Relaxed point defects in Pt5LuSi (P4/mmm)

Each is one defect in a periodic cell, named by the atoms that it adds and removes. Nearby atoms may have rearranged, and its site needn't be the most stable one. Unless it was free, the lattice is the bulk crystal's, which may come from another functional.

One Pt vacancy (Lu8Pt39Si8), relaxed in r2SCAN:
55
Lattice="0 -7.9692 7.1187 -7.9692 0 7.1187 -15.9383 -15.9383 14.2374" pbc="T T T"
Si -3.985 -3.985 3.559
Si 0 -3.985 3.559
Si -3.985 0 3.559
Pt -1.99 -3.995 5.01
Pt -3.995 -1.99 5.01
Pt -7.969 -7.969 7.119
Pt -3.958 -7.969 7.119
Lu -5.97 -5.97 7.119
Lu -1.938 -6.031 7.119
Pt -7.969 -3.958 7.119
Pt -3.985 -3.985 7.119
Lu -6.031 -1.938 7.119
Pt -7.969 -9.962 9.216
Pt -3.974 -9.959 9.228
Pt -9.962 -7.969 9.216
Pt -5.977 -7.969 9.216
Pt -7.969 -5.977 9.216
Pt -9.959 -3.974 9.228
Si -11.954 -11.954 10.678
Si -7.969 -11.954 10.678
Si -11.954 -7.969 10.678
Si -7.969 -7.969 10.678
Pt -9.959 -11.943 12.128
Pt -5.979 -11.943 12.128
Pt -11.943 -9.959 12.128
Pt -7.969 -9.954 12.109
Pt -9.954 -7.969 12.109
Pt -5.984 -7.969 12.109
Pt -11.943 -5.979 12.128
Pt -7.969 -5.984 12.109
Pt -11.98 -15.938 14.237
Lu -14 -14 14.237
Lu -9.968 -13.94 14.237
Pt -15.938 -11.98 14.237
Pt -11.954 -11.954 14.237
Lu -13.94 -9.968 14.237
Lu -9.907 -9.907 14.237
Pt -11.964 -17.928 16.346
Pt -11.964 -13.948 16.346
Pt -17.928 -11.964 16.346
Pt -13.948 -11.964 16.346
Pt -15.938 -17.923 16.366
Pt -17.923 -15.938 16.366
Pt -13.954 -15.938 16.366
Pt -15.938 -13.954 16.366
Si -15.938 -15.938 17.797
Pt -13.948 -19.933 19.247
Pt -19.933 -13.948 19.247
Pt -15.938 -17.931 19.259
Pt -17.931 -15.938 19.259
Pt -13.946 -15.938 19.259
Pt -15.938 -13.946 19.259
Lu -17.937 -17.937 21.356
Pt -19.913 -21.918 23.465
Pt -21.918 -19.913 23.465
